Relaxed structures: Ta4GaAlC2

In Ta4GaAlC2, a fraction x of the Al atoms was replaced by Ge. Every composition used one cell of 16 atoms with 2 of these sites, and the atoms and the lattice relaxed.

Ta4GaAlC2 (Amm2), relaxed in r2SCAN (VASP):
{"group": "Amm2", "cell": {"a": 13.771, "b": 3.091, "c": 5.359}, "sites": [["Al", "2b", 0.5, 0, 0.3332], ["C", "4c", 0.2479, 0, 0.6667], ["Ga", "2a", 0, 0, 0], ["Ta", "4c", 0.1574, 0, 0.3333], ["Ta", "4c", 0.3385, 0, 0.0001]]}

Ta4GaAlC2 (Amm2), relaxed in PBEsol (VASP):
{"group": "Amm2", "cell": {"a": 13.693, "b": 3.081, "c": 5.34}, "sites": [["Al", "2b", 0.5, 0, 0.3332], ["C", "4c", 0.2477, 0, 0.6667], ["Ga", "2a", 0, 0, 0.0002], ["Ta", "4c", 0.1576, 0, 0.3332], ["Ta", "4c", 0.3379, 0, 0.0001]]}

Ta8Ga2AlGeC4 (Imm2), relaxed in PBEsol (VASP):
{"group": "Imm2", "cell": {"a": 3.11, "b": 26.886, "c": 5.365}, "sites": [["Al", "2a", 0, 0, 0.6613], ["C", "4d", 0, 0.1252, 0.3324], ["C", "4d", 0, 0.3753, 0.3341], ["Ga", "4d", 0, 0.2501, 0.0006], ["Ge", "2b", 0, 0.5, 0.6709], ["Ta", "4d", 0, 0.0789, 0.0017], ["Ta", "4d", 0, 0.1701, 0.6669], ["Ta", "4d", 0, 0.3297, 0.6664], ["Ta", "4d", 0, 0.4201, 0.9984]]}

Ta4GaGeC2 (Amm2), relaxed in r2SCAN (VASP):
{"group": "Amm2", "cell": {"a": 12.904, "b": 3.187, "c": 5.526}, "sites": [["C", "4c", 0.2549, 0, 0.6666], ["Ga", "2a", 0, 0, 0.0004], ["Ge", "2b", 0.5, 0, 0.3329], ["Ta", "4c", 0.1633, 0, 0.3333], ["Ta", "4c", 0.3475, 0, 0.0001]]}

Ta4GaGeC2 (Amm2), relaxed in PBEsol (VASP):
{"group": "Amm2", "cell": {"a": 12.974, "b": 3.158, "c": 5.463}, "sites": [["C", "4c", 0.254, 0, 0.3334], ["Ga", "2a", 0, 0, 0.0001], ["Ge", "2b", 0.5, 0, 0.6664], ["Ta", "4c", 0.1627, 0, 0.6668], ["Ta", "4c", 0.346, 0, 0.9999]]}
